Relaxed structures from a DFT study of gaseous Ta(allyl)Cl4; name: (allyl)tetrachlorotantalum

They can include metastable forms and fragments. An ion may have rearranged or come apart. Learned potentials proposed many of the starting structures.

The neutral form of Ta(allyl)Cl4 (3 C, 4 Cl, 5 H and 1 Ta atoms, singlet), relaxed in ωB97X-D3(BJ):
13
pbc="F F F"
Ta -0.28 0.724 -0.995
C -1.106 -0.678 0.476
C 0.127 -0.399 1.226
C 1.37 -0.662 0.748
H -2.029 -0.359 0.972
H -1.183 -1.677 0.035
H 0.051 0.263 2.095
H 2.253 -0.255 1.247
H 1.543 -1.342 -0.091
Cl 1.811 1.627 -1.413
Cl 0.125 -1.133 -2.34
Cl -0.841 2.407 0.505
Cl -1.841 1.482 -2.464

The cation of Ta(allyl)Cl4 (3 C, 4 Cl, 5 H and 1 Ta atoms, charge +1, doublet), relaxed in ωB97X-D3(BJ):
13
pbc="F F F"
Ta 1.139 0.316 1.478
C -1.635 0.503 -1.509
C -1.071 -0.526 -0.764
C 0.308 -0.772 -0.697
H -2.719 0.631 -1.562
H -1.009 1.195 -2.082
H -1.743 -1.185 -0.203
H 0.645 -1.755 -0.345
H 0.98 -0.241 -1.384
Cl 3.06 -0.573 0.783
Cl 0.508 2.222 0.495
Cl -0.36 -1.048 2.429
Cl 1.896 1.233 3.362

The anion of Ta(allyl)Cl4 (3 C, 4 Cl, 5 H and 1 Ta atoms, charge -1, doublet), relaxed in ωB97X-D3(BJ):
13
pbc="F F F"
Ta 0.847 -0.692 0.237
C -1.474 -0.319 0.147
C -0.833 0.931 0.193
C 0.123 1.283 -0.781
H -2.06 -0.644 1.012
H -1.719 -0.785 -0.812
H -0.85 1.491 1.133
H 0.001 0.961 -1.82
H 0.737 2.174 -0.616
Cl 0.597 -1.732 -1.957
Cl 3.057 -0.09 -0.387
Cl 1.236 0.222 2.439
Cl 0.338 -2.798 1.213

The neutral form of Ta(allyl)Cl3 (3 C, 3 Cl, 5 H and 1 Ta atoms, doublet), relaxed in ωB97X-D3(BJ):
12
pbc="F F F"
Ta 0.109 1.092 -0.385
C -1.219 -0.499 0.555
C 0.119 -0.866 0.808
C 0.943 -1.021 -0.327
H -1.864 -0.189 1.369
H -1.734 -0.934 -0.3
H 0.551 -0.742 1.795
H 2.016 -1.128 -0.211
H 0.529 -1.486 -1.22
Cl 1.342 1.332 -2.331
Cl -1.873 2.107 -1.019
Cl 1.081 2.335 1.266

The cation of Ta(allyl)Cl3 (3 C, 3 Cl, 5 H and 1 Ta atoms, charge +1, singlet), relaxed in ωB97X-D3(BJ):
12
pbc="F F F"
Ta -0.09 1.183 -0.317
C 0.913 -0.596 1.049
C 0.334 -1.176 -0.052
C -1.002 -0.812 -0.415
H 1.979 -0.66 1.226
H 0.296 -0.292 1.894
H 0.975 -1.625 -0.809
H -1.438 -1.196 -1.328
H -1.72 -0.696 0.408
Cl 1.894 1.627 -1.235
Cl -1.509 1.869 -1.905
Cl -0.634 2.374 1.483

The anion of Ta(allyl)Cl3 (3 C, 3 Cl, 5 H and 1 Ta atoms, charge -1, singlet), relaxed in ωB97X-D3(BJ):
12
pbc="F F F"
Ta 0.104 1.008 -0.34
C -1.234 -0.484 0.488
C 0.162 -0.743 0.841
C 0.92 -1.001 -0.384
H -1.891 -0.105 1.272
H -1.748 -1.162 -0.2
H 0.553 -0.819 1.851
H 2.008 -1.039 -0.305
H 0.528 -1.709 -1.12
Cl 1.314 1.476 -2.365
Cl -1.825 2.244 -1.071
Cl 1.11 2.333 1.333
